Relaxed structures from a DFT study of ReO3Me adsorbed on hydroxylated α-Al2O3(0001), with 15.3 bridging OH per nm²

They can include metastable forms and reference structures, such as a clean host or a free molecule. Learned potentials proposed many of the starting structures, and made any amorphous part.

The free adsorbate (CH3O3Re), relaxed in r2SCAN+rVV10:
8
CH3O3Re
Re -0.503 0.849 -0.008
O 0.651 2.09 -0.137
O -1.534 0.782 -1.357
O -1.36 0.913 1.458
C 0.55 -0.928 0.009
H 1.226 -0.935 0.865
H 1.123 -1.013 -0.915
H -0.153 -1.759 0.086

A slab (Al49CH24O87Re), relaxed in r2SCAN+rVV10 with the first 35 atoms held:
162
Lattice="12.5758 0 0 -6.2879 10.891 0 0 0 28" pbc="T T F"
Al 0.001 0 5
Al 8.085 1.556 5
Al 3.594 3.112 5
Al -0.897 4.668 5
Al 7.187 6.224 5
Al 2.696 7.78 5
Al -1.796 9.335 5
O 11.002 0.59 5.137
O 1.299 1.069 5.137
O 3.871 1.453 5.137
O 6.511 2.146 5.137
O 9.383 2.625 5.137
O -0.621 3.009 5.137
O 2.019 3.702 5.137
O 4.892 4.181 5.137
O 7.464 4.565 5.137
O -2.472 5.258 5.137
O 0.401 5.737 5.137
O 2.972 6.121 5.137
O 5.612 6.814 5.137
O -4.091 7.293 5.137
O -1.519 7.677 5.137
O 1.121 8.369 5.137
O 3.994 8.848 5.137
O 6.565 9.233 5.137
O -3.37 9.925 5.137
O -0.498 10.404 5.137
O 2.074 10.789 5.137
Al 5.391 1.038 6.002
Al 0.899 2.594 6.002
Al 8.984 4.149 6.002
Al 4.492 5.705 6.002
Al 0.001 7.261 6.002
Al -4.49 8.817 6.002
Al 3.594 10.373 6.002
Al 2.696 0.52 6.281
Al 10.779 2.075 6.279
Al 6.289 3.632 6.282
Al 1.798 5.187 6.28
Al -2.694 6.742 6.282
Al 5.391 8.298 6.282
Al 0.9 9.854 6.28
O 4.275 0.064 7.284
O 6.786 0.556 7.279
O 9.596 0.932 7.277
O -0.218 1.622 7.276
O 2.298 2.114 7.278
O 5.102 2.486 7.282
O 7.869 3.178 7.278
O 10.382 3.671 7.277
O 0.614 4.045 7.277
O 3.378 4.733 7.279
O 5.891 5.226 7.279
O 8.7 5.602 7.279
O -1.114 6.29 7.279
O 1.4 6.782 7.277
O 4.209 7.155 7.279
O 6.971 7.845 7.281
O -3.093 8.344 7.284
O -0.282 8.714 7.281
O 2.48 9.399 7.279
O 4.992 9.894 7.276
O -4.771 10.268 7.282
Al 12.574 -0.001 8.146
Al 8.085 1.554 8.149
Al -0.898 4.668 8.15
Al -1.792 9.335 8.149
Al 3.591 3.112 8.155
Al 7.188 6.223 8.154
Al 2.698 7.776 8.151
Al 5.387 1.04 8.613
Al 0.894 2.598 8.607
Al 8.98 4.15 8.611
Al 4.491 5.702 8.613
Al 0.001 7.261 8.611
Al -4.492 8.82 8.617
Al 3.589 10.371 8.61
O 8.36 0.118 9.46
O 11.182 0.476 9.464
O 1.101 0.963 9.45
O 3.864 1.657 9.479
O 6.7 2.036 9.456
O 9.199 2.519 9.462
O -0.622 3.233 9.462
O 2.207 3.591 9.46
O 4.705 4.067 9.466
O 7.464 4.79 9.464
O -2.289 5.145 9.465
O 0.216 5.632 9.465
O 2.973 6.341 9.464
O 5.798 6.699 9.468
O 8.3 7.19 9.469
O -1.527 7.899 9.454
O 1.311 8.256 9.462
O 3.811 8.742 9.465
O 6.563 9.454 9.461
O -3.18 9.827 9.496
O -0.692 10.303 9.485
Al 2.66 0.527 10.38
Al 10.779 2.072 10.385
Al 6.294 3.629 10.389
Al 1.801 5.182 10.386
Al -2.695 6.737 10.392
Al 5.393 8.294 10.388
Al 0.912 9.849 10.396
Al 12.547 0.016 10.715
Al 8.067 1.576 10.716
Al 3.581 3.13 10.733
Al -0.921 4.686 10.719
Al 7.165 6.241 10.729
Al 2.678 7.797 10.721
Al -1.803 9.331 10.716
O 5.126 2.65 11.541
O -0.257 8.861 11.534
O 6.926 0.448 11.578
H 4.894 0.602 11.593
O 9.604 1.096 11.563
O -0.423 1.542 11.618
O 2.432 1.999 11.558
H 0.321 2.168 11.622
O 7.664 3.093 11.624
O -2.046 3.554 11.606
O 0.619 4.212 11.572
O 3.168 4.648 11.631
O 6.034 5.111 11.601
O 8.708 5.77 11.571
O -1.321 6.206 11.622
O 1.553 6.665 11.611
H -0.569 6.821 11.642
O 4.217 7.322 11.569
O 6.766 7.766 11.629
O -2.94 8.229 11.606
H 7.52 8.38 11.65
O 2.276 9.317 11.628
O 5.144 9.777 11.611
O -4.767 10.449 11.562
H 8.416 3.709 11.656
H 3.928 5.255 11.659
H 3.024 9.937 11.66
O -2.141 10.871 11.74
H -1.657 3.271 12.437
H 6.379 4.813 12.445
H 1.957 6.378 12.434
H 5.542 9.498 12.439
H 7.21 0.224 12.466
H 9.764 1.347 12.472
H 2.507 1.819 12.497
H 5.349 2.693 12.471
H 0.767 4.503 12.471
H 8.881 6.021 12.477
H 4.382 7.586 12.473
H -2.574 7.984 12.461
H -0.087 8.939 12.472
H -4.667 10.728 12.478
O 2.532 0.461 13.981
O 5.411 1.113 13.968
O -1.697 9.19 13.99
Re -2.119 10.843 14.148
C -2.125 10.856 16.23
H 3.922 0.969 16.582
H -2.876 10.151 16.587
H -1.141 10.563 16.597

A slab (Al49CH24O87Re), relaxed in r2SCAN+rVV10 with the first 35 atoms held:
162
Lattice="12.5758 0 0 -6.2879 10.891 0 0 0 28" pbc="T T F"
Al 0.001 0 5
Al 8.085 1.556 5
Al 3.594 3.112 5
Al -0.897 4.668 5
Al 7.187 6.224 5
Al 2.696 7.78 5
Al -1.796 9.335 5
O 11.002 0.59 5.137
O 1.299 1.069 5.137
O 3.871 1.453 5.137
O 6.511 2.146 5.137
O 9.383 2.625 5.137
O -0.621 3.009 5.137
O 2.019 3.702 5.137
O 4.892 4.181 5.137
O 7.464 4.565 5.137
O -2.472 5.258 5.137
O 0.401 5.737 5.137
O 2.972 6.121 5.137
O 5.612 6.814 5.137
O -4.091 7.293 5.137
O -1.519 7.677 5.137
O 1.121 8.369 5.137
O 3.994 8.848 5.137
O 6.565 9.233 5.137
O -3.37 9.925 5.137
O -0.498 10.404 5.137
O 2.074 10.789 5.137
Al 5.391 1.038 6.002
Al 0.899 2.594 6.002
Al 8.984 4.149 6.002
Al 4.492 5.705 6.002
Al 0.001 7.261 6.002
Al -4.49 8.817 6.002
Al 3.594 10.373 6.002
Al 2.695 0.519 6.281
Al 10.78 2.075 6.28
Al 6.289 3.632 6.282
Al 1.797 5.187 6.28
Al -2.694 6.742 6.281
Al 5.391 8.299 6.281
Al 0.899 9.854 6.281
O 4.276 0.066 7.283
O 6.788 0.56 7.281
O 9.597 0.933 7.278
O -0.216 1.621 7.278
O 2.3 2.114 7.279
O 5.106 2.488 7.283
O 7.866 3.176 7.283
O 10.381 3.67 7.278
O 0.615 4.044 7.277
O 3.378 4.733 7.279
O 5.891 5.226 7.278
O 8.699 5.6 7.278
O -1.114 6.289 7.279
O 1.399 6.782 7.277
O 4.208 7.156 7.279
O 6.97 7.845 7.28
O -3.093 8.34 7.279
O -0.283 8.714 7.28
O 2.479 9.4 7.28
O 4.992 9.894 7.277
O -4.773 10.268 7.279
Al 2.696 7.777 8.15
Al 8.087 1.553 8.152
Al 3.593 3.113 8.15
Al -0.897 4.666 8.15
Al 7.189 6.224 8.151
Al -1.796 9.333 8.151
Al -6.286 10.89 8.15
Al 5.385 1.038 8.612
Al 0.895 2.593 8.61
Al 8.981 4.151 8.612
Al 4.49 5.706 8.611
Al -0.003 7.261 8.611
Al -4.492 8.819 8.614
Al 3.592 10.371 8.61
O 8.361 0.12 9.463
O 11.184 0.477 9.465
O 1.108 0.962 9.457
O 3.871 1.669 9.48
O 6.688 2.029 9.482
O 9.195 2.519 9.466
O -0.623 3.233 9.46
O 2.205 3.591 9.461
O 4.706 4.076 9.466
O 7.463 4.788 9.465
O -2.289 5.146 9.466
O 0.214 5.632 9.463
O 2.971 6.341 9.464
O 5.797 6.699 9.469
O 8.299 7.187 9.464
O -1.525 7.9 9.455
O 1.309 8.255 9.463
O 3.808 8.741 9.466
O 6.562 9.454 9.46
O -3.183 9.822 9.474
O -0.686 10.304 9.476
Al 2.679 0.515 10.398
Al 10.783 2.073 10.384
Al 6.291 3.632 10.386
Al 1.795 5.183 10.387
Al -2.693 6.742 10.394
Al 5.393 8.296 10.387
Al 0.903 9.847 10.38
Al 12.552 0.018 10.721
Al 8.068 1.576 10.725
Al 3.566 3.127 10.718
Al -0.922 4.689 10.721
Al 7.167 6.248 10.723
Al 2.676 7.794 10.721
Al -1.814 9.347 10.721
O -0.265 8.87 11.542
O 6.964 0.431 11.632
H 4.831 0.61 11.611
O 9.609 1.098 11.566
O -0.425 1.543 11.62
O 2.425 2.003 11.578
H 0.331 2.154 11.64
O 5.104 2.675 11.596
O 7.664 3.096 11.631
O -2.047 3.555 11.605
O 0.619 4.214 11.567
O 3.171 4.649 11.629
O 6.051 5.109 11.622
H 3.915 5.274 11.646
O 8.705 5.768 11.572
O -1.324 6.207 11.623
O 1.55 6.666 11.609
O 4.217 7.316 11.566
O 6.764 7.768 11.626
O -2.95 8.227 11.591
H 7.516 8.386 11.648
O 2.283 9.319 11.626
O 5.138 9.777 11.608
H 3.048 9.92 11.638
O -4.772 10.441 11.566
H 8.421 3.708 11.651
H -0.578 6.828 11.652
O -2.196 10.872 11.676
H 7.437 0.071 12.388
H 5.192 3.111 12.445
H -1.655 3.274 12.436
H 6.493 4.826 12.427
H 1.938 6.384 12.441
H 5.532 9.503 12.439
H 9.788 1.353 12.471
H 2.643 1.758 12.479
H 0.775 4.48 12.473
H 8.886 6.039 12.472
H 4.389 7.571 12.472
H -2.604 8.022 12.464
H -0.127 9.024 12.476
H -4.622 10.702 12.48
H 5.791 1.232 13.343
O 2.499 0.38 14.109
O -1.829 9.117 14.092
C 5.52 1.128 14.395
Re -2.291 10.656 14.664
H 5.185 2.08 14.815
H 6.376 0.774 14.977
O -2.342 10.597 16.354
